Relaxed crystal structures

Sc2CuS (R-3m), relaxed in r2SCAN:
{"group": "R-3m", "cell": {"a": 3.569, "c": 19.883}, "sites": [["Cu", "3a", 0, 0, 0], ["S", "3b", 0, 0, 0.5], ["Sc", "6c", 0, 0, 0.2463]]}
